Relaxed structures: amorphous Al74Y15Ti11 oxide

A learned potential made each cell by melting and quenching, and DFT then relaxed it at 0 K.

A cell of the glass, with its volume free (Al28O59Ti4Y6), relaxed in r2SCAN+rVV10:
97
Lattice="10.3343 0 0 0 10.3343 0 0 0 10.3343" pbc="T T T"
O 2.154 6.461 0
O 5.072 6.216 0.114
O 9.024 3.014 0.171
O 0.431 0.728 0.327
Al 7.438 2.038 0.255
O 6.155 3.381 0.344
O 8.33 8.36 0.25
O 9.827 6.253 0.44
O 0.796 8.632 0.564
Al 9.571 9.643 0.64
O 5.891 0.704 0.683
Al 1.863 10.088 0.665
Al 3.683 6.998 0.814
O 0.907 3.796 0.919
Al 9.599 4.563 0.916
O 4.33 8.63 1.09
O 3.342 4.176 1.293
Y 7.192 6.454 1.413
Al 0.954 7.012 1.438
Al 5.001 3.707 1.606
O 7.687 1.826 2.133
Y 9.924 1.933 2.143
O 8.379 4.713 2.182
O 2.358 0.09 2.298
O 2.725 7.213 2.316
Al 6.139 0.969 2.426
O 9.439 10.052 2.354
Al 2.042 4.187 2.487
O 5.708 5.082 2.507
O 0.866 5.514 2.609
O 5.281 2.466 2.845
O 1.556 2.665 3.186
O 0.454 7.776 3.165
O 7.92 7.839 3.225
Y 3.799 8.999 3.334
O 5.904 9.871 3.404
Al 2.048 1.11 3.696
Y 7.177 3.585 3.73
Ti 9.399 8.831 3.719
O 3.08 5.099 3.771
Al 4.793 5.641 3.926
O 5.213 7.34 3.929
Ti 1.747 6.508 4.04
O 9.257 2.589 4.336
Al 6.58 8.44 4.253
O 0.69 0.416 4.587
O 3.424 0.636 4.631
O 8.496 10.078 4.913
O 2.59 7.926 4.974
O 5.77 4.715 5.058
Al 9.561 1.061 5.44
O 1.047 5.689 5.609
O 5.953 1.937 5.741
O 9.828 8.032 5.708
Al 9.488 3.575 5.843
O 8.743 5.115 5.836
O 7.022 8.254 5.924
Ti 4.172 1.441 6.123
O 3.521 3.227 6.261
O 3.532 5.703 6.27
Al 9.86 6.363 6.327
O 4.401 9.149 6.383
Y 1.601 9.504 6.35
Al 2.071 4.397 6.528
Al 4.8 4.498 6.457
Al 8.561 9.129 6.542
O 8.609 2.189 6.649
O 0.67 3.267 6.61
Al 3.715 7.451 6.623
O 9.99 0.088 7.036
O 2.626 0.861 7.168
Al 6.955 1.576 7.153
Al 5.89 8.767 7.245
O 7.227 10.198 7.422
O 5.247 7.087 7.613
O 2.312 7.804 7.701
O 4.913 1.492 7.998
O 5.514 4.45 8.054
O 10.224 6.424 8.119
O 8.517 8.305 8.157
O 2.127 4.876 8.311
Al 1.594 6.541 8.646
Al 3.156 1.478 8.721
Y 9.879 1.815 8.657
O 7.172 2.285 8.756
Al 5.846 6.02 8.874
Al 5.534 2.972 9.042
O 1.601 2.387 9.099
O 5.864 9.074 9.101
Al 7.591 9.437 9.194
Al 8.955 7.015 9.318
O 7.492 6.044 9.496
O 3.846 2.907 9.607
O 3.199 0.112 9.874
Ti 2.289 3.865 9.92
O 8.431 0.45 9.983
Al 4.843 9.836 10.29

A cell of the glass, with its volume free (Al30O62Ti4Y6), relaxed in r2SCAN+rVV10:
102
Lattice="10.5853 0 0 0 10.5853 0 0 0 10.5853" pbc="T T T"
O 1.159 4.245 0.015
Al 5.735 1.35 0.145
O 7.152 0.211 0.183
Al 0.586 2.617 0.28
Al 8.476 1.369 0.515
O 7.17 2.659 0.488
O 7.051 7.964 0.629
O 0.556 8.902 0.583
Al 3.142 1.564 0.782
Ti 1.937 7.439 1.048
O 9.234 4.571 1.192
O 3.051 5.753 1.268
Al 7.441 4.242 1.481
O 4.772 1.601 1.633
O 9.695 0.741 1.652
Al 10.18 9.642 1.789
O 0.547 6.532 1.908
O 0.488 2.826 2.061
O 2.27 0.862 2.234
O 5.915 4.031 2.49
Ti 7.2 7.933 2.549
O 8.855 8.868 2.539
O 7.391 6.069 2.617
O 2.598 8.332 2.562
Al 9.836 3.904 2.72
Al 0.547 1.275 2.888
Al 3.338 5.261 2.926
O 5.657 8.783 2.894
Al 4.893 2.68 2.974
O 8.309 3.115 3.099
Al 2.354 9.945 3.172
O 0.529 10.049 3.288
O 3.41 3.563 3.467
O 4.684 6.194 3.508
Al 6.167 5.337 3.641
Al 0.501 6.366 3.646
O 5.882 1.698 3.991
O 10.485 4.773 4.069
O 2.181 5.922 4.142
O 8.168 0.333 4.314
Al 7.602 1.999 4.261
Al 9.145 9.329 4.357
O 10.337 7.71 4.53
Y 6 10.138 4.497
O 0.547 1.905 4.556
O 7.597 8.336 4.558
O 3.382 10.028 4.634
Y 3.725 7.595 4.821
Y 1.758 3.764 5.213
O 6.439 5.184 5.32
O 10.2 10.038 5.837
O 7.349 2.534 5.938
O 2.007 8.46 6.122
O 5.427 8.71 6.133
Al 0.255 1.18 6.157
Ti 0.179 7.97 6.34
Al 2.723 10.078 6.322
Y 7.108 7.144 6.486
Al 7.224 4.189 6.566
O 1.932 0.981 6.738
O 8.52 5.354 6.731
O 3.932 6.445 6.657
O 5.134 0.873 6.849
O 8.961 8.242 6.837
O 0.078 3.323 6.854
O 3.273 3.584 6.897
O 0.698 6.235 6.863
Al 10.113 5.001 7.284
Al 6.7 1.629 7.431
Al 4.223 4.948 7.496
Al 5.443 9.826 7.48
O 7.359 10.493 7.524
O 9.822 1.105 7.634
Ti 9.174 9.919 7.69
O 5.923 4.491 7.841
O 3.525 9.664 7.89
O 7.851 2.942 8.22
Y 2.44 7.273 8.235
O 0.433 8.705 8.19
Y 3.351 1.9 8.365
Al 9.624 2.761 8.397
O 7.074 7.513 8.656
O 9.88 4.514 8.941
O 5.701 2.099 9.035
O 3.4 5.41 8.99
O 5.614 9.426 9.172
Al 6.632 3.646 9.363
O 8.957 9.408 9.498
Al 3.958 9.505 9.647
Al 10.335 8.133 9.761
O 1.033 6.723 9.93
Al 7.19 9.164 9.891
O 9.675 2.14 10.071
Al 7.49 6.631 10.084
O 1.76 1.545 10.185
O 9.225 6.793 10.192
O 3.118 8.168 10.242
O 4.081 0.507 10.255
O 3.68 3.132 10.516
Al 2.866 4.662 10.464
O 6.871 5.037 10.459
Al 10.342 5.407 10.492

A cell of the glass, with its volume free (Al29O61Ti5Y5), relaxed in r2SCAN+rVV10:
100
Lattice="10.3013 0 0 0 10.3013 0 0 0 10.3013" pbc="T T T"
O 4.661 4.082 0.003
O 6.011 1.673 0.091
Al 7.311 8.62 0.317
O 8.032 10.286 0.406
Y 2.45 5.199 0.64
Al 6.211 4.771 0.723
Al 9.894 7.26 0.69
O 1.494 0.824 0.871
O 7.909 4.084 0.885
Ti 1.521 9.308 1.041
Ti 4.095 7.951 1.137
O 9.601 2.116 1.322
O 1.955 3.163 1.284
O 5.88 8.324 1.447
O 8.445 8.098 1.674
Al 8.83 0.595 1.83
Al 6.057 1.941 1.825
O 9.748 5.787 1.886
O 6.686 5.967 1.983
O 0.72 7.947 2.106
O 5.664 3.601 2.171
O 3.412 6.607 2.24
O 3.086 9.265 2.245
Ti 0.968 2.15 2.348
Al 8.204 5.056 2.393
O 4.994 0.857 2.639
O 7.464 1.23 2.811
Al 7.131 7.547 2.754
O 10.246 0.257 2.906
Al 10.136 6.957 3.307
Al 3.482 0.225 3.395
O 2.522 1.755 3.614
O 0.132 3.178 3.664
O 7.609 4.108 3.83
Al 5.537 4.301 3.789
O 8.367 6.56 3.849
Al 6.149 0.191 3.89
Al 3.025 6.233 3.926
O 6.993 8.918 3.873
O 3.648 4.569 3.969
O 1.239 5.954 3.961
Al 0.478 9.795 4.407
O 5.931 5.826 4.628
Al 0.592 4.507 4.734
O 4.607 10.018 4.677
Y 8.545 2.32 4.808
O 10.14 8.164 4.762
O 2.16 9.711 4.764
Ti 3.225 2.915 4.937
O 5.157 2.926 4.889
O 3.774 7.334 5.108
Al 7.745 5.396 5.192
O 6.899 0.86 5.398
O 9.78 0.351 5.58
O 9.462 4.913 5.643
Al 3.558 9.012 5.581
O 1.807 3.745 5.771
Y 7.939 9.135 5.83
Al 5.43 6.797 6.05
O 3.643 1.775 6.395
O 7.235 3.256 6.368
Al 0.205 7.544 6.404
Al 5.727 2.225 6.462
O 5.922 8.503 6.5
O 7.011 6.062 6.735
O 1.346 6.358 6.814
O 9.705 2.545 6.904
O 8.93 7.569 7.218
Al 10.065 0.853 7.286
O 4.375 6.523 7.448
O 3.615 9.509 7.388
O 0.745 8.826 7.526
Al 2.929 0.878 7.713
Al 8.331 3.336 7.678
Y 0.795 4.473 7.734
Al 5.405 9.536 7.805
O 5.862 0.987 7.859
O 5.144 3.473 7.858
O 8.699 10.209 8.038
O 1.255 1.082 8.201
Al 7.838 6.248 8.329
O 8.9 4.806 8.444
Y 2.443 7.378 8.484
Ti 4.684 5.158 8.601
Al 9.559 8.696 8.606
O 2.764 4.872 8.739
O 8.127 2.307 9.082
O 3.341 1.729 9.238
O 6.323 9.266 9.24
Al 7.218 0.728 9.26
Al 4.879 2.539 9.375
O 6.431 5.622 9.372
O 0.457 3.258 9.57
O 8.426 7.495 9.586
Al 1.667 1.994 9.863
O 0.906 6.444 9.934
O 4.03 6.677 10.081
O 2.847 8.837 10.168
O 0.1 8.929 10.165
Al 9.12 3.198 10.28

A cell of the glass, with its volume free (Al28O59Ti4Y6), relaxed in r2SCAN+rVV10:
97
Lattice="10.4716 0 0 0 10.4716 0 0 0 10.4716" pbc="T T T"
O 2.113 7.011 0.284
O 6.454 8.486 0.417
O 9.273 6.596 0.648
O 8.804 2.076 0.684
Ti 1.908 3.119 0.676
Y 0.361 8.233 0.731
O 9.009 9.853 0.66
Al 7.235 10.026 0.665
Y 4.213 7.539 0.819
O 3.685 9.639 0.818
Al 7.28 6.933 0.878
Ti 10.125 0.819 1.064
Al 5.27 4.263 1.092
O 0.506 4.165 1.173
O 5.772 5.947 1.212
O 6.619 3.169 1.33
O 3.521 3.792 1.383
O 1.148 10.053 1.597
O 4.473 1.253 1.942
Al 10.058 5.5 1.852
Al 2.805 0.137 2.038
O 2.126 1.877 2.397
O 6.858 10.397 2.391
O 8.518 4.984 2.546
O 7.577 7.556 2.626
O 10.049 1.378 2.836
Y 8.261 2.809 2.79
O 0.313 6.806 2.827
Ti 3.912 2.773 3.074
O 5.084 4.2 3.128
Al 5.313 0.247 3.338
O 4.388 7.258 3.325
O 3.697 9.905 3.429
Al 7.563 9.122 3.453
Al 8.003 6.21 3.638
Al 1.021 2.365 3.762
Al 5.053 5.763 3.943
O 9.21 9.317 3.945
O 10.322 3.66 3.989
Al 9.569 0.478 4.358
O 4.869 1.632 4.376
O 2.599 3.256 4.381
Al 3.708 8.477 4.412
O 6.247 9.447 4.617
O 8.224 1.558 4.677
O 6.677 5.856 4.707
Ti 0.404 7.229 4.65
O 1.968 8.209 4.658
O 0.648 1.085 5.022
O 9.121 6.418 4.97
O 4.025 5.393 5.324
O 1.135 5.668 5.516
Al 10.309 4.365 5.596
Al 2.516 4.45 5.798
Al 4.943 1.834 6.117
O 3.792 9.063 6.101
O 0.196 8.423 6.238
O 5.83 3.296 6.318
O 8.733 4.247 6.343
Al 7.85 5.796 6.282
Al 1.913 8.923 6.434
Al 6.625 9.618 6.403
O 1.142 3.386 6.488
Al 0.821 1.611 6.695
Al 5.043 4.784 6.652
O 6.04 0.72 6.811
Y 7.844 2.11 6.829
O 8.317 9.825 6.834
O 1.715 0.141 7.275
O 3.62 2.027 7.291
O 6.34 5.686 7.27
O 8.488 7.007 7.439
O 5.967 8.345 7.42
Al 9.37 8.562 7.404
O 3.487 4.569 7.511
O 9.891 1.788 7.664
O 2.443 7.855 7.739
Al 4.179 8.404 7.827
Al 3.075 0.648 8.239
Al 6.262 6.943 8.474
Al 3.719 3.219 8.793
Y 1.961 6.06 8.829
O 4.174 9.915 8.769
O 7.747 2.97 8.86
O 10.323 5.324 8.867
O 10.029 8.171 9.047
O 4.571 7.063 9.076
Al 9.136 6.583 9.166
Y 9.828 3.208 9.318
O 2.199 3.878 9.52
O 7.423 6.4 9.644
O 3.367 1.603 9.754
O 5.185 3.572 9.764
O 6.277 0.776 10.246
Al 6.715 2.545 10.164
Al 4.54 0.363 10.351
O 0.79 1.749 10.397

A cell of the glass, with its volume free (Al28O59Ti4Y6), relaxed in r2SCAN+rVV10:
97
Lattice="10.1375 0 0 0 10.1375 0 0 0 10.1375" pbc="T T T"
O 1.022 7.016 0.215
O 8.878 9.742 0.218
Y 7.477 5.707 0.443
O 3.717 7.364 0.445
O 9.413 4.458 0.457
O 6.995 7.769 0.535
Al 3.666 1.57 0.635
Y 5.219 9.021 0.75
Y 0.585 0.78 0.775
O 5.457 5.008 1.036
Al 2.152 8.11 0.995
O 7.779 2.09 1.057
O 1.999 4.663 1.299
Al 0.434 5.728 1.316
Ti 8.379 8.611 1.534
O 5.034 0.954 1.634
O 9.092 6.781 1.75
O 2.796 9.633 1.71
O 0.319 2.55 2.008
Al 8.826 3.254 1.956
Al 6.731 1.31 2.179
O 3.08 2.431 2.248
O 10.031 9.313 2.296
O 7.044 9.718 2.426
Y 4.099 5.821 2.468
O 7.756 4.657 2.556
O 2.198 7.286 2.691
Al 1.612 3.512 2.862
O 4.769 7.95 2.888
O 0.313 5.125 3.101
Al 4.253 1.589 3.224
Al 3.181 8.839 3.38
O 5.965 2.216 3.511
Al 8.743 6.066 3.517
O 7.474 7.459 3.587
O 8.413 2.557 3.657
O 2.677 4.774 3.931
Al 0.154 8.967 3.951
O 4.464 0 4.097
Al 7.02 3.791 4.101
Ti 6.178 8.562 4.051
O 5.376 4.722 4.339
Al 1.437 6.226 4.289
O 1.81 9.576 4.32
O 1.153 2.464 4.432
O 10.026 7.272 4.376
Al 9.643 1.839 4.629
O 9.578 0.068 4.949
O 3.856 2.3 4.886
O 8.116 5.122 5.035
Al 3.838 4.196 5.196
O 2.708 7.446 5.158
O 6.77 10.003 5.304
Ti 5.639 1.279 5.419
O 5.476 7.699 5.56
Al 2.237 2.105 5.772
O 6.673 2.969 5.833
Al 2.006 8.937 5.947
O 0.926 5.572 5.997
O 9.366 1.989 6.38
O 3.972 5.54 6.432
Y 6.282 5.591 6.482
Al 3.952 7.377 6.506
O 2.71 3.549 6.565
Ti 9.312 5.968 6.692
O 7.822 7.098 6.742
Al 9.866 0.207 6.76
O 1.709 0.808 6.889
Al 7.961 2.796 7.036
O 0.597 8.689 6.976
O 3.383 9.043 7.02
O 5.073 1.005 7.065
Al 2.151 5.08 7.245
Y 6.719 8.858 7.349
O 8.772 4.281 7.585
O 8.514 10.002 7.778
O 2.38 6.789 7.981
O 5.057 7.31 8.055
O 9.712 6.567 8.306
Al 2.694 10.113 8.267
O 7.115 2.129 8.395
O 1.185 4.306 8.604
Al 0.885 7.706 8.605
Al 5.514 1.321 8.747
O 6.431 4.942 8.656
Al 9.739 3.682 8.99
Al 3.799 6.595 9.04
O 9.633 1.943 9.248
O 3.625 4.833 9.171
Al 8.132 0.868 9.274
O 3.988 0.319 9.402
O 1.609 9.225 9.405
O 6.474 10.097 9.362
Al 5.221 4.226 9.632
O 4.833 2.579 9.781
O 2.196 2.113 9.947
Al 2.284 3.867 9.882

A cell of the glass, with its volume free (Al28O59Ti4Y6), relaxed in r2SCAN+rVV10:
97
Lattice="10.1764 0 0 0 10.1764 0 0 0 10.1764" pbc="T T T"
Ti 0.939 4.477 0.16
Al 0.097 7.152 0.193
O 0.013 2.937 0.251
Al 6.265 5.321 0.305
Y 3.662 9.631 0.287
O 4.657 4.691 0.575
O 10.007 8.881 0.716
O 4.673 7.759 0.789
Ti 4.214 2.924 0.931
O 8.787 1.044 1.054
Al 6.269 8.326 1.413
Y 0.746 1.222 1.595
Y 3.303 6.261 1.569
O 6.724 6.401 1.596
O 5.708 2.373 1.669
O 1.52 4.595 1.825
O 2.867 2.249 1.998
O 2.2 9.366 2.01
O 5.385 9.847 2.069
O 0.086 6.953 2.243
Al 0.638 8.612 2.419
O 7.63 8.497 2.642
Al 6.123 1.142 2.826
Al 7.67 6.769 3
O 3.699 4.717 3.051
Al 2.247 3.561 3.199
O 0.421 2.652 3.353
O 9.94 9.84 3.399
O 7.739 1.084 3.594
O 3.798 7.192 3.729
O 8.7 5.548 3.771
Y 3.539 9.562 3.823
Al 8.213 9.507 3.999
Al 4.909 5.638 4.065
Al 0.003 6.596 4.053
O 5.999 4.203 4.172
O 1.323 8.027 4.212
O 5.107 1.151 4.282
O 6.424 6.706 4.288
Ti 9.196 2.165 4.464
O 2.787 3.008 4.779
O 1.289 5.518 4.805
O 1.933 0.518 4.875
Al 7.458 4.849 4.866
O 8.957 7.833 4.952
Al 2.712 6.642 5.085
Al 0.597 9.572 5.052
O 6.89 9.259 5.224
O 8.22 3.345 5.315
Al 5.695 0.239 5.69
O 9.392 0.739 5.685
Y 4.8 3.122 5.682
O 4.15 5.495 5.694
Al 1.963 1.968 5.942
Al 6.996 7.541 5.853
O 4.177 9.598 5.955
O 0.427 2.95 6.134
Al 0.735 4.697 6.316
O 6.967 5.622 6.416
O 2.643 7.422 6.624
O 9.632 5.851 6.697
O 0.515 8.963 6.664
O 5.879 1.449 6.902
O 5.487 7.561 6.993
Al 9.595 7.645 6.991
Al 9.716 1.48 7.343
O 3.086 2.668 7.258
Al 5.244 5.803 7.334
Al 3.946 8.521 7.294
O 7.915 7.94 7.431
O 1.339 1.072 7.517
O 5.116 4.072 7.731
O 1.685 5.031 7.762
O 8.823 2.786 8.183
Al 3.35 4.317 8.184
Y 8.196 4.945 8.158
Al 2.144 6.831 8.337
Al 0.991 9.551 8.361
O 3.803 6.069 8.466
O 9.49 0.145 8.619
Al 5.685 0.976 8.56
O 0.353 7.67 8.605
Al 6.534 8.026 8.585
O 2.688 8.732 8.626
O 5.243 9.398 8.563
Al 2.503 1.842 8.773
O 6.457 6.229 8.968
O 7.15 1.065 9.454
O 4.271 1.556 9.542
O 2.575 3.471 9.633
O 1.794 0.621 9.865
O 9.576 5.562 9.928
Ti 8.312 2.421 9.982
O 7.357 3.961 10.141
O 7.292 8.627 10.112
Al 8.59 9.854 10.098
O 1.789 6.471 10.174
